Relaxed structures from a DFT study of these cases:
- an inhibitor layer of (dimethylamino)dimethyl(3,3,3-trifluoropropyl)silane (bound by SiMe2(C2H4CF3)(NMe2) + H* → SiC5H10F3* + C2H7N) on amorphous Al2O3 with 7.2 OH per nm²
- a full inhibitor layer of (dimethylamino)dimethyl(3,3,3-trifluoropropyl)silane (bound by SiMe2(C2H4CF3)(NMe2) + H* → SiC5H10F3* + C2H7N) on amorphous Al2O3 with 7.2 OH per nm²

They can include metastable forms and reference structures, such as a clean host or a free molecule. Learned potentials proposed many of the starting structures, and made any amorphous part.

A slab (Al36H14O61), relaxed in r2SCAN+rVV10 with the first 52 atoms held:
111
Lattice="10.3634 0 0 -0.0736 10.699 0 0 0 30" pbc="T T F"
H 0.559 4.656 6
H 9.607 0.713 6.199
H 5.632 10.403 6.731
O 0.467 5.129 6.829
O 9.748 10.666 6.761
H 9.216 6.821 7.071
O 5.081 10.394 7.52
H 5.85 3.325 7.611
H 1.074 0.032 7.696
O 8.667 6.339 7.703
O 9.895 2.857 7.856
O 7.309 9.059 7.923
O 7.394 1.112 8.008
O 5.21 2.731 8.013
O 2.407 3.369 8.13
Al 9.449 4.684 8.081
Al 1.776 5.05 8.104
O 2.843 6.349 8.106
Al 8.641 10.293 8.097
O 1.708 0.529 8.281
Al 1.059 2.227 8.485
Al 5.694 1.061 8.626
O 7.882 4.029 8.639
O 9.609 8.793 8.656
Al 8.473 2.212 8.85
Al 5.698 9.097 8.78
Al 8.071 7.672 8.858
O 3.776 9.044 9.201
Al 3.864 3.176 9.336
O 0.419 4.942 9.326
O 9.387 0.712 9.424
Al 3.141 7.388 9.432
O 4.031 1.361 9.509
O 6.329 7.542 9.528
Al 2.936 10.63 9.5
O 5.972 10.427 9.972
Al 6.879 4.149 10.114
O 0.801 2.328 10.245
O 5.134 4.168 10.174
Al 10.305 8.272 10.16
O 1.593 7.613 10.329
O 9.011 7.104 10.36
O 7.605 2.534 10.503
O 2.728 4.054 10.619
Al 0.226 0.58 10.739
O 4.096 6.629 10.674
Al 0.954 4.024 10.781
O 1.936 10.629 10.955
O 7.274 5.504 11.122
Al 5.875 6.843 11.183
O 9.971 9.604 11.252
Al 4.009 4.947 11.604
Al 5.888 10.123 11.642
Al 8.892 5.934 11.701
O 10.055 4.546 11.953
Al 8.016 1.818 12.088
Al 1.987 7.267 12.083
O 9.745 1.33 12.209
O 6.371 8.449 12.191
O 4.388 10.533 12.5
O 6.892 0.552 12.575
O 2.475 5.649 12.568
O 5.234 5.971 12.621
O 0.264 7.42 12.661
Al 2.552 10.396 12.689
O 4.512 3.569 12.77
Al 10.094 9.122 12.898
O 2.731 8.533 13.064
O 7.631 3.125 13.179
O 2.307 1.427 13.322
O 8.61 5.926 13.511
O 0.876 10.225 13.533
Al 0.397 1.206 13.71
Al 3.492 2.587 13.832
Al 6.011 3.333 13.782
Al 9.671 4.359 13.809
Al 7.061 8.505 13.872
Al 5.34 0.232 14.046
O 8.812 8.618 13.963
O 0.302 2.914 14.342
Al 2.266 5.353 14.312
Al 5.126 6.141 14.326
O 5.07 1.911 14.497
O 0.546 5.511 14.534
Al 9.955 7.037 14.46
H 1.247 3.25 14.659
O 2.62 3.736 14.799
O 6.487 7.144 14.806
O 6.616 9.989 14.786
O 9.396 0.921 14.919
O 6.044 4.714 14.918
O 3.488 6.567 14.88
Al 2.842 8.334 14.936
O 3.879 9.992 14.905
Al 7.639 5.626 15.094
O 0.976 8.045 15.174
O 8.653 4.134 15.342
Al 8.044 10.649 15.65
Al 9.17 2.509 15.862
O 8.851 6.736 15.942
H 3.881 10.065 15.877
H 0.807 8.403 16.054
H 8.569 7.581 16.349
O 7.611 1.555 16.364
O 3.01 8.622 16.689
O 8.497 9.413 16.783
H 6.998 1.769 17.066
O 10.122 2.462 17.287
H 3.008 7.886 17.299
H 0.314 3.197 17.539
H 8.952 9.668 17.587

A slab (Al36C5F3H23O61Si), relaxed in r2SCAN+rVV10 with the first 52 atoms held:
129
Lattice="10.3634 0 0 -0.0736 10.699 0 0 0 30" pbc="T T F"
H 0.559 4.656 6
H 9.607 0.713 6.199
H 5.632 10.403 6.731
O 0.467 5.129 6.829
O 9.748 10.666 6.761
H 9.216 6.821 7.071
O 5.081 10.394 7.52
H 5.85 3.325 7.611
H 1.074 0.032 7.696
O 8.667 6.339 7.703
O 9.895 2.857 7.856
O 7.309 9.059 7.923
O 7.394 1.112 8.008
O 5.21 2.731 8.013
O 2.407 3.369 8.13
Al 9.449 4.684 8.081
Al 1.776 5.05 8.104
O 2.843 6.349 8.106
Al 8.641 10.293 8.097
O 1.708 0.529 8.281
Al 1.059 2.227 8.485
Al 5.694 1.061 8.626
O 7.882 4.029 8.639
O 9.609 8.793 8.656
Al 8.473 2.212 8.85
Al 5.698 9.097 8.78
Al 8.071 7.672 8.858
O 3.776 9.044 9.201
Al 3.864 3.176 9.336
O 0.419 4.942 9.326
O 9.387 0.712 9.424
Al 3.141 7.388 9.432
O 4.031 1.361 9.509
O 6.329 7.542 9.528
Al 2.936 10.63 9.5
O 5.972 10.427 9.972
Al 6.879 4.149 10.114
O 0.801 2.328 10.245
O 5.134 4.168 10.174
Al 10.305 8.272 10.16
O 1.593 7.613 10.329
O 9.011 7.104 10.36
O 7.605 2.534 10.503
O 2.728 4.054 10.619
Al 0.226 0.58 10.739
O 4.096 6.629 10.674
Al 0.954 4.024 10.781
O 1.936 10.629 10.955
O 7.274 5.504 11.122
Al 5.875 6.843 11.183
O 9.971 9.604 11.252
Al 4.009 4.947 11.604
Al 5.894 10.125 11.643
Al 8.889 5.938 11.709
O 10.048 4.545 11.951
Al 8.031 1.816 12.083
Al 1.991 7.263 12.081
O 9.755 1.322 12.222
O 6.372 8.449 12.192
O 4.393 10.538 12.502
O 6.896 0.562 12.57
O 2.475 5.644 12.567
O 5.234 5.966 12.618
O 0.266 7.421 12.659
Al 2.557 10.388 12.686
O 4.525 3.551 12.756
Al 10.095 9.124 12.896
O 2.743 8.527 13.058
O 7.672 3.123 13.189
O 2.317 1.419 13.335
O 8.599 5.929 13.522
O 0.889 10.215 13.526
Al 0.418 1.195 13.721
Al 3.505 2.584 13.832
Al 6.031 3.34 13.755
Al 9.635 4.358 13.807
Al 7.063 8.495 13.873
Al 5.342 0.227 14.047
O 8.813 8.63 13.959
Al 2.26 5.347 14.312
Al 5.133 6.13 14.325
O 0.28 2.91 14.355
Al 9.962 7.032 14.447
O 5.097 1.914 14.507
O 0.538 5.498 14.522
H 1.227 3.253 14.665
O 2.614 3.726 14.783
O 6.484 7.144 14.815
O 6.623 9.99 14.777
O 6.048 4.701 14.895
O 3.494 6.554 14.872
Al 2.854 8.32 14.929
O 3.891 9.981 14.912
O 9.459 0.891 14.971
Al 7.627 5.64 15.171
O 0.995 8.031 15.164
O 8.644 4.144 15.37
Al 8.054 10.641 15.642
Al 9.188 2.51 15.836
O 8.888 6.77 15.93
H 3.906 10.023 15.887
H 0.865 8.301 16.082
O 7.605 1.56 16.332
H 8.603 7.612 16.346
H 6.719 1.881 16.507
O 3.015 8.583 16.691
O 8.471 9.408 16.79
H 1.393 5.331 17.176
O 10.133 2.582 17.264
H 3.137 7.824 17.26
F 6.75 5.82 17.386
H 2.518 4.049 17.641
H 8.892 9.65 17.616
H 9.189 5.523 17.919
H 7.659 3.411 18.005
C 1.674 4.652 17.987
Si 0.198 3.602 18.45
F 5.435 4.521 18.525
C 6.632 5.13 18.584
C 7.762 4.166 18.787
C 9.142 4.817 18.753
H 2.012 5.257 18.833
F 6.558 6.076 19.526
H 7.567 3.661 19.737
H 9.312 5.394 19.667
H 1.366 1.901 19.812
C 0.551 2.607 19.99
H 10.039 2.024 20.29
H 0.836 3.242 20.832
